Relaxed point defects in AlO2Be2N (P-3m1)

Each is one defect in a periodic cell, named by the atoms that it adds and removes. Nearby atoms may have rearranged, and its site needn't be the most stable one. Unless it was free, the lattice is the bulk crystal's, which may come from another functional.

O in place of one N atom (Al16Be32N15O33, charge -1), loosely relaxed in r2SCAN:
96
Lattice="8.3685 -4.8316 0 6.9738 2.4158 -6.7045 6.9738 2.4158 6.7045" pbc="T T T"
O 12.56 -0.791 -5.72
O 8.356 1.614 -5.712
Be 15.349 -0.27 -4.288
Be 9.775 -0.798 -4.105
Be 12.556 -0.777 -4.093
Be 5.549 1.579 -4.103
Be 8.402 1.585 -4.106
Be 11.178 1.652 -4.089
N 9.78 -2.412 -3.358
N 12.58 -2.422 -3.364
N 5.595 0.01 -3.354
N 8.371 -0.003 -3.357
N 11.152 0.008 -3.366
N 9.717 2.415 -3.361
N 13.902 -0.04 -3.279
N 16.781 -0.043 -3.273
O 6.968 2.259 -3.283
N 12.458 2.475 -3.291
Be 8.384 -1.619 -2.622
Be 11.174 -1.599 -2.616
Be 13.915 -1.561 -2.605
Be 16.786 -1.56 -2.595
Be 6.977 0.734 -2.586
Be 4.179 0.793 -2.605
Be 9.781 0.813 -2.612
Be 15.347 0.815 -2.574
Be 12.593 0.881 -2.641
Be 11.133 3.258 -2.585
O 9.775 -4.032 -1
O 5.583 -1.598 -0.981
O 8.377 -1.603 -1.006
O 11.181 -1.61 -1.007
O 13.965 -1.614 -0.992
O 16.726 -1.615 -0.98
O 4.183 0.811 -0.986
O 6.979 0.816 -0.993
O 9.769 0.829 -1.001
O 12.562 0.824 -0.989
O 15.345 0.811 -0.974
O 18.127 0.824 -0.977
O 11.134 3.242 -0.964
O 13.936 3.22 -0.981
Al 4.185 -2.401 0.001
Al 6.981 -2.406 -0.019
Al 9.767 -2.409 -0.027
Al 12.556 -2.407 0.001
Al 2.785 0.002 -0.001
Al 5.57 0.015 0.002
Al 8.376 0.004 -0.014
Al 11.177 0.018 -0.024
Al 13.952 0.006 -0.005
Al 16.74 0.01 -0.001
Al 19.521 0.017 -0.001
Al 6.974 2.413 0.014
Al 9.761 2.418 0.015
Al 12.549 2.428 -0.006
Al 15.343 2.426 -0.009
O 8.372 -3.278 0.921
O 6.934 -0.768 0.924
O 9.821 -0.772 0.911
O 11.152 -3.211 0.976
O 4.175 -0.789 0.988
O 12.566 -0.792 0.971
O 15.347 -0.8 0.982
O 18.126 -0.794 0.987
O 5.572 1.623 0.983
O 8.37 1.609 0.992
O 11.169 1.623 0.983
O 13.95 1.617 0.983
O 16.734 1.619 0.987
O 12.554 4.034 0.995
Be 7.397 -1.022 2.445
Be 9.365 -1.018 2.447
Be 11.156 -3.194 2.612
Be 12.521 -0.78 2.607
Be 15.34 -0.811 2.6
Be 18.136 -0.809 2.603
Be 5.559 1.591 2.615
Be 8.366 1.606 2.637
Be 11.16 1.571 2.614
Be 13.95 1.596 2.594
N 12.542 -2.388 3.336
N 15.336 -2.399 3.341
N 13.971 0.013 3.345
N 9.777 2.432 3.341
N 8.366 0.075 3.445
N 11.231 0.051 3.404
Be 13.937 -1.609 4.077
Be 16.742 -1.623 4.091
Be 11.13 -1.544 4.069
Be 6.936 0.759 4.069
Be 9.793 0.757 4.076
Be 12.563 0.806 4.11
O 13.931 -1.61 5.702
O 9.769 0.811 5.729
Al 6.967 2.408 6.673

O in place of one N atom (Al16Be32N15O33, charge -3), loosely relaxed in r2SCAN:
96
Lattice="8.3685 -4.8316 0 6.9738 2.4158 -6.7045 6.9738 2.4158 6.7045" pbc="T T T"
Al 6.978 2.41 -6.462
O 8.54 1.527 -5.827
O 12.557 -0.808 -5.745
O 6.974 2.367 -4.433
Be 5.56 1.641 -4.181
Be 8.376 1.608 -4.196
Be 12.634 -0.868 -4.08
Be 15.314 -0.857 -4.079
Be 9.771 -0.798 -4.095
Be 11.141 1.591 -4.098
N 12.456 -2.425 -3.478
N 8.343 0.042 -3.374
N 11.131 0.01 -3.352
N 13.918 0.044 -3.427
N 9.71 2.419 -3.376
N 12.518 2.418 -3.347
Be 11.182 -1.638 -2.657
Be 8.345 -1.571 -2.627
Be 15.3 0.64 -2.608
Be 9.697 0.834 -2.614
Be 12.56 0.758 -2.642
Be 11.095 3.207 -2.63
Be 16.578 -1.501 -2.454
Be 6.789 0.934 -2.47
Be 4.776 1.234 -2.457
Be 14.494 -1.957 -2.348
O 9.767 -4.031 -0.983
O 5.578 -1.602 -0.998
O 8.371 -1.575 -1.024
O 11.171 -1.609 -0.995
O 4.233 0.84 -0.967
O 9.754 0.808 -0.983
O 12.553 0.792 -0.993
O 15.348 0.781 -0.974
O 18.123 0.805 -0.992
O 11.114 3.192 -1.034
O 13.947 3.216 -0.976
O 13.938 -1.578 -0.857
O 16.807 -1.579 -0.874
O 7.001 0.737 -0.885
Al 9.766 -2.408 -0.051
Al 2.824 -0.003 -0.088
Al 12.533 2.401 -0.053
Al 15.365 2.406 -0.064
Al 6.972 -2.403 -0.033
Al 12.556 -2.402 0.047
Al 5.594 -0.004 0.044
Al 8.376 -0.015 0.023
Al 11.153 0.001 -0.01
Al 13.948 0.008 0.039
Al 19.5 -0.011 -0.039
Al 6.992 2.412 0.012
Al 9.77 2.411 0.037
Al 16.748 -0.004 0.057
O 8.374 -3.065 0.91
O 12.396 3.934 0.884
O 11.154 -3.227 0.972
O 4.203 -0.809 0.972
O 6.97 -0.813 0.996
O 9.771 -0.795 0.974
O 12.528 -0.786 1.013
O 15.345 -0.793 1.031
O 18.13 -0.808 0.996
O 5.578 1.609 1.027
O 8.359 1.592 0.994
O 11.145 1.595 0.973
O 13.953 1.623 0.97
O 16.753 1.604 0.976
Be 11.09 -3.238 2.611
Be 18.154 -0.885 2.629
Be 6.98 -0.824 2.606
Be 9.737 -0.809 2.615
Be 12.524 -0.783 2.626
Be 15.329 -0.798 2.643
Be 5.555 1.612 2.638
Be 8.327 1.593 2.602
Be 11.109 1.693 2.645
Be 13.925 1.682 2.615
N 9.787 -2.38 3.324
N 11.141 -0.004 3.348
N 9.646 2.356 3.278
N 12.531 2.36 3.293
N 12.531 -2.413 3.36
N 15.298 -2.421 3.363
N 8.336 -0.012 3.351
N 13.929 0.001 3.363
N 16.696 0.007 3.367
Be 9.741 0.825 4.047
Be 11.136 -1.605 4.082
Be 13.944 -1.619 4.125
Be 16.743 -1.643 4.094
Be 6.96 0.798 4.11
Be 12.523 0.832 4.068
O 13.949 -1.616 5.736
O 9.809 0.78 5.659
Al 11.172 -0.002 6.693

O in place of one N atom (Al16Be32N15O33, charge -2, atomic moments summing to 0.6 μB), loosely relaxed in r2SCAN:
96
Lattice="8.3685 -4.8316 0 6.9738 2.4158 -6.7045 6.9738 2.4158 6.7045" pbc="T T T"
O 12.558 -0.8 -5.719
O 8.353 1.618 -5.706
Be 15.361 -0.267 -4.296
Be 5.133 1.342 -4.27
Be 9.777 -0.813 -4.103
Be 12.569 -0.795 -4.072
Be 8.39 1.608 -4.086
Be 11.181 1.649 -4.087
N 9.765 -2.408 -3.356
N 8.38 0.008 -3.368
N 11.159 0.006 -3.372
N 9.746 2.419 -3.37
N 12.58 -2.395 -3.312
N 5.633 0.008 -3.298
N 13.922 -0.048 -3.291
N 16.787 -0.039 -3.27
N 12.465 2.475 -3.296
O 7.095 2.339 -3.158
Be 13.992 -1.627 -2.655
Be 12.605 0.864 -2.661
Be 8.374 -1.607 -2.625
Be 11.174 -1.633 -2.639
Be 16.757 -1.586 -2.591
Be 4.17 0.779 -2.578
Be 6.976 0.79 -2.591
Be 9.784 0.811 -2.631
Be 15.351 0.809 -2.58
Be 11.129 3.252 -2.604
O 9.768 -4.027 -0.997
O 5.577 -1.602 -0.98
O 8.367 -1.605 -1.003
O 11.176 -1.62 -1.015
O 13.975 -1.622 -0.99
O 16.734 -1.61 -0.967
O 4.181 0.809 -0.974
O 6.979 0.817 -0.975
O 9.759 0.824 -1.017
O 12.57 0.817 -1.01
O 15.341 0.81 -0.975
O 18.125 0.834 -0.99
O 11.132 3.239 -0.987
O 13.94 3.219 -0.993
Al 11.178 0.005 -0.051
Al 4.185 -2.402 0.004
Al 6.971 -2.408 -0.017
Al 9.767 -2.409 -0.029
Al 12.558 -2.404 -0.006
Al 2.78 0.004 0.004
Al 5.568 0.01 0.002
Al 8.376 0.004 -0.014
Al 13.948 0.001 -0.012
Al 16.735 0.014 -0.007
Al 19.513 0.017 -0.026
Al 6.979 2.416 0.019
Al 9.763 2.418 0.005
Al 12.545 2.418 -0.031
Al 15.336 2.426 -0.002
O 8.369 -3.278 0.914
O 6.93 -0.77 0.925
O 9.826 -0.771 0.899
O 18.102 -0.781 0.949
O 11.164 1.585 0.935
O 12.558 4.035 0.936
O 11.151 -3.209 0.981
O 4.172 -0.791 0.99
O 12.564 -0.796 0.962
O 15.341 -0.795 0.979
O 5.569 1.62 0.984
O 8.376 1.607 0.998
O 13.943 1.618 0.98
O 16.731 1.621 0.984
Be 7.413 -1.032 2.436
Be 9.375 -1.01 2.44
Be 11.152 -3.195 2.623
Be 18.301 -0.92 2.555
Be 12.515 -0.758 2.603
Be 15.352 -0.795 2.601
Be 5.559 1.599 2.615
Be 13.953 1.618 2.611
Be 11.146 1.691 2.582
Be 8.358 1.607 2.657
N 12.542 -2.382 3.33
N 15.325 -2.397 3.336
N 13.968 0.016 3.337
N 8.36 0.065 3.441
N 11.224 0.066 3.386
N 9.727 2.399 3.414
Be 13.935 -1.598 4.06
Be 16.742 -1.605 4.083
Be 11.127 -1.532 4.054
Be 6.936 0.753 4.059
Be 9.794 0.76 4.071
Be 12.556 0.823 4.098
O 13.932 -1.603 5.689
O 9.764 0.808 5.74
Al 6.968 2.408 6.669

O in place of one N atom (Al16Be32N15O33, atomic moments summing to 0.6 μB), loosely relaxed in r2SCAN:
96
Lattice="8.3685 -4.8316 0 6.9738 2.4158 -6.7045 6.9738 2.4158 6.7045" pbc="T T T"
O 12.548 -0.801 -5.751
O 8.382 1.604 -5.735
Be 12.523 -0.787 -4.16
Be 9.769 -0.822 -4.114
Be 15.324 -0.762 -4.107
Be 5.535 1.609 -4.107
Be 8.443 1.569 -4.139
Be 11.176 1.616 -4.114
N 12.572 -2.449 -3.416
N 5.599 0.019 -3.354
N 8.369 -0.005 -3.353
N 11.113 0.027 -3.435
N 13.987 0.003 -3.417
N 16.731 -0.025 -3.355
O 7.109 2.338 -3.446
N 9.768 2.419 -3.352
Be 8.394 -1.625 -2.604
Be 16.802 -1.597 -2.607
Be 11.285 -1.512 -2.564
Be 12.532 0.647 -2.565
Be 6.995 0.744 -2.606
Be 4.181 0.809 -2.61
Be 9.778 0.798 -2.615
Be 15.339 0.808 -2.61
Be 11.184 3.208 -2.605
Be 13.48 -1.339 -2.444
O 9.764 -4.026 -0.985
O 5.579 -1.604 -0.998
O 8.368 -1.612 -0.982
O 13.954 -1.614 -0.959
O 16.733 -1.618 -1.006
O 4.186 0.819 -0.994
O 6.979 0.815 -1.006
O 9.77 0.803 -0.987
O 15.332 0.799 -0.994
O 18.127 0.803 -0.999
O 11.16 3.225 -0.983
O 13.948 3.222 -0.983
O 11.134 -1.617 -0.947
O 12.548 0.831 -0.949
Al 6.972 -2.412 -0.013
Al 9.758 -2.421 0.008
Al 12.547 -2.415 0.02
Al 2.796 0.004 -0.015
Al 5.579 0.005 -0.012
Al 8.369 0.001 -0.002
Al 11.157 0.003 0.017
Al 13.945 0.006 0.02
Al 16.734 -0.001 -0.012
Al 19.523 0.001 -0.012
Al 6.976 2.416 -0.005
Al 9.764 2.417 -0.002
Al 12.553 2.423 0.008
Al 15.344 2.41 -0.015
O 8.365 -3.235 0.987
O 11.158 -3.229 0.989
O 4.188 -0.798 0.964
O 6.969 -0.8 0.971
O 9.754 -0.804 0.992
O 12.551 -0.803 0.996
O 15.346 -0.806 0.978
O 18.126 -0.802 0.971
O 5.583 1.61 0.978
O 8.368 1.613 0.977
O 11.152 1.62 0.994
O 13.955 1.617 0.988
O 16.734 1.605 0.965
O 12.566 4.038 0.986
Be 11.174 -3.224 2.597
Be 6.951 -0.805 2.603
Be 9.754 -0.797 2.602
Be 12.555 -0.805 2.606
Be 15.35 -0.806 2.597
Be 18.122 -0.784 2.604
Be 5.585 1.607 2.596
Be 8.365 1.614 2.603
Be 11.148 1.617 2.603
Be 13.959 1.599 2.596
N 12.554 -2.414 3.348
N 5.58 0.005 3.346
N 11.157 0.002 3.35
N 13.948 0 3.348
N 16.735 -0.001 3.346
N 6.976 2.416 3.349
N 8.37 0.001 3.353
N 9.765 2.416 3.353
Be 11.166 -1.613 4.096
Be 13.955 -1.613 4.095
Be 16.743 -1.595 4.099
Be 6.965 0.794 4.1
Be 9.758 0.81 4.099
Be 12.56 0.802 4.096
O 13.95 -1.612 5.715
O 9.763 0.807 5.711
Al 11.153 0.003 6.687
Al 6.98 2.415 6.69

O in place of one N atom (Al38Be76N37O77, charge +1), relaxed in r2SCAN:
228
Lattice="-9.7633 -7.2474 0 -11.1581 4.8316 0 -2.7895 -4.8316 -13.4091" pbc="T T T"
O -12.553 -10.474 -12.415
O -19.53 -8.051 -12.425
O -16.738 -8.052 -12.428
O -13.948 -8.056 -12.424
O -11.158 -8.056 -12.423
O -8.367 -8.052 -12.427
O -20.92 -5.636 -12.431
O -18.132 -5.636 -12.428
O -15.342 -5.637 -12.428
O -12.553 -5.638 -12.427
O -9.763 -5.637 -12.425
O -6.971 -5.635 -12.424
O -4.179 -5.634 -12.416
O -16.734 -3.219 -12.425
O -13.948 -3.222 -12.431
O -11.161 -3.219 -12.424
O -8.37 -3.22 -12.426
O -5.58 -3.22 -12.431
O -12.558 -0.802 -12.415
Be -12.553 -10.372 -10.832
Be -16.739 -8.051 -10.816
Be -8.368 -8.051 -10.815
Be -13.951 -8.04 -10.813
Be -11.155 -8.039 -10.812
Be -20.903 -5.626 -10.829
Be -18.129 -5.636 -10.817
Be -15.343 -5.641 -10.817
Be -12.551 -5.639 -10.815
Be -9.763 -5.637 -10.813
Be -6.987 -5.641 -10.813
Be -16.747 -3.231 -10.814
Be -13.948 -3.243 -10.83
Be -11.147 -3.231 -10.813
Be -8.37 -3.221 -10.815
Be -5.596 -3.211 -10.829
Be -15.427 -0.854 -10.833
Be -12.47 -0.853 -10.832
Be -9.75 -0.809 -10.814
N -13.938 -9.68 -10.058
N -11.168 -9.68 -10.058
N -15.341 -7.25 -10.059
N -12.553 -7.25 -10.056
N -9.765 -7.25 -10.057
N -18.135 -7.247 -10.059
N -6.971 -7.246 -10.056
N -19.53 -4.833 -10.06
N -16.735 -4.829 -10.059
N -13.947 -4.828 -10.06
N -11.159 -4.828 -10.057
N -8.365 -4.832 -10.057
N -5.559 -4.832 -10.059
N -15.332 -2.399 -10.059
N -12.563 -2.398 -10.058
N -9.766 -2.414 -10.056
N -6.971 -2.418 -10.06
O -13.95 0.002 -10.057
N -11.179 0 -10.058
Be -15.353 -8.849 -9.304
Be -12.553 -8.836 -9.286
Be -9.754 -8.848 -9.302
Be -19.513 -6.438 -9.304
Be -16.737 -6.442 -9.303
Be -13.949 -6.44 -9.301
Be -11.157 -6.439 -9.3
Be -8.372 -6.443 -9.3
Be -18.133 -4.028 -9.302
Be -15.346 -4.04 -9.304
Be -12.549 -4.04 -9.303
Be -9.761 -4.028 -9.3
Be -6.986 -4.022 -9.303
Be -4.263 -3.981 -9.286
Be -13.948 -1.709 -9.283
Be -16.756 -1.621 -9.287
Be -11.14 -1.621 -9.287
Be -8.366 -1.61 -9.302
Be -12.469 0.854 -9.284
O -12.553 -8.857 -7.685
O -19.529 -6.444 -7.692
O -16.737 -6.442 -7.691
O -13.947 -6.441 -7.689
O -11.159 -6.442 -7.688
O -8.369 -6.443 -7.688
O -20.924 -4.028 -7.691
O -18.133 -4.027 -7.69
O -15.342 -4.023 -7.693
O -12.553 -4.023 -7.692
O -9.763 -4.027 -7.688
O -6.97 -4.028 -7.691
O -4.179 -4.029 -7.701
O -16.738 -1.611 -7.686
O -13.947 -1.605 -7.701
O -11.157 -1.611 -7.686
O -8.368 -1.611 -7.69
O -5.576 -1.612 -7.692
O -12.557 0.802 -7.7
Al -15.343 -7.246 -6.702
Al -12.553 -7.243 -6.698
Al -9.764 -7.247 -6.701
Al -19.527 -4.833 -6.703
Al -16.738 -4.833 -6.703
Al -13.948 -4.831 -6.703
Al -11.157 -4.832 -6.7
Al -8.369 -4.832 -6.701
Al -5.582 -4.833 -6.697
Al -18.135 -2.418 -6.698
Al -15.345 -2.418 -6.697
Al -12.549 -2.418 -6.697
Al -9.759 -2.418 -6.699
Al -6.973 -2.416 -6.702
Al -4.185 -2.412 -6.697
Al -1.394 -2.412 -6.697
Al -13.948 0 -6.698
Al -11.154 -0.002 -6.697
Al -8.367 -0.001 -6.702
O -11.158 -8.052 -5.721
O -18.133 -5.638 -5.724
O -15.342 -5.635 -5.724
O -12.553 -5.634 -5.722
O -9.763 -5.637 -5.721
O -6.974 -5.638 -5.722
O -19.529 -3.224 -5.722
O -16.739 -3.222 -5.723
O -13.948 -3.217 -5.727
O -11.157 -3.221 -5.722
O -8.365 -3.223 -5.722
O -5.575 -3.223 -5.727
O -2.789 -3.222 -5.728
O -15.341 -0.804 -5.728
O -12.554 -0.804 -5.728
O -9.762 -0.807 -5.723
O -6.972 -0.806 -5.724
O -4.184 -0.803 -5.723
O -11.161 1.608 -5.726
Be -11.158 -8.052 -4.101
Be -15.343 -5.636 -4.104
Be -12.553 -5.636 -4.102
Be -9.763 -5.637 -4.102
Be -6.974 -5.637 -4.102
Be -19.528 -3.222 -4.102
Be -16.739 -3.222 -4.103
Be -13.948 -3.221 -4.104
Be -11.157 -3.222 -4.102
Be -8.367 -3.222 -4.102
Be -5.578 -3.221 -4.103
Be -15.342 -0.805 -4.104
Be -12.552 -0.806 -4.104
Be -9.762 -0.807 -4.103
Be -6.973 -0.805 -4.104
Be -4.184 -0.804 -4.102
Be -13.947 1.611 -4.103
Be -11.158 1.61 -4.103
Be -8.369 1.61 -4.104
N -12.552 -7.246 -3.352
N -9.764 -7.248 -3.35
N -16.739 -4.831 -3.353
N -13.948 -4.83 -3.355
N -11.158 -4.832 -3.351
N -8.368 -4.833 -3.351
N -5.578 -4.832 -3.355
N -18.133 -2.416 -3.352
N -15.343 -2.415 -3.356
N -12.553 -2.416 -3.356
N -9.762 -2.417 -3.353
N -6.972 -2.416 -3.354
N -4.183 -2.415 -3.355
N -13.947 0 -3.357
N -11.158 -0.001 -3.355
N -8.368 -0.001 -3.354
N -5.579 0.001 -3.354
N -12.553 2.416 -3.354
N -9.765 2.415 -3.353
Be -13.949 -6.441 -2.605
Be -11.158 -6.441 -2.603
Be -8.369 -6.443 -2.603
Be -18.133 -4.027 -2.604
Be -15.344 -4.025 -2.605
Be -12.554 -4.025 -2.605
Be -9.762 -4.027 -2.603
Be -6.972 -4.025 -2.604
Be -16.736 -1.61 -2.605
Be -13.948 -1.61 -2.605
Be -11.158 -1.612 -2.605
Be -8.367 -1.611 -2.603
Be -5.579 -1.61 -2.604
Be -2.789 -1.61 -2.604
Be -15.341 0.806 -2.605
Be -12.553 0.804 -2.606
Be -9.763 0.804 -2.605
Be -6.975 0.805 -2.604
Be -11.158 3.221 -2.604
O -11.157 -6.442 -0.979
O -18.135 -4.025 -0.981
O -15.346 -4.025 -0.985
O -12.554 -4.026 -0.985
O -9.763 -4.03 -0.98
O -6.972 -4.026 -0.984
O -19.528 -1.611 -0.979
O -16.736 -1.61 -0.985
O -13.947 -1.61 -0.987
O -11.157 -1.614 -0.985
O -8.369 -1.612 -0.983
O -5.577 -1.609 -0.983
O -2.787 -1.608 -0.982
O -15.34 0.807 -0.985
O -12.553 0.804 -0.986
O -9.764 0.803 -0.985
O -6.976 0.806 -0.983
O -4.186 0.807 -0.984
O -11.158 3.223 -0.979
Al -9.764 -7.247 -0.01
Al -13.952 -4.829 -0.009
Al -11.161 -4.829 -0.01
Al -8.366 -4.829 -0.009
Al -18.128 -2.415 -0.011
Al -15.341 -2.415 -0.007
Al -12.554 -2.415 -0.006
Al -9.763 -2.417 -0.004
Al -6.973 -2.414 -0.005
Al -4.184 -2.415 -0.005
Al -16.733 0.002 -0.009
Al -13.947 -0.001 -0.007
Al -11.158 -0.004 -0.009
Al -8.368 -0.001 -0.005
Al -5.581 0.001 -0.005
Al -2.794 0.002 -0.01
Al -12.554 2.412 -0.011
Al -9.763 2.412 -0.01
Al -6.975 2.416 -0.004
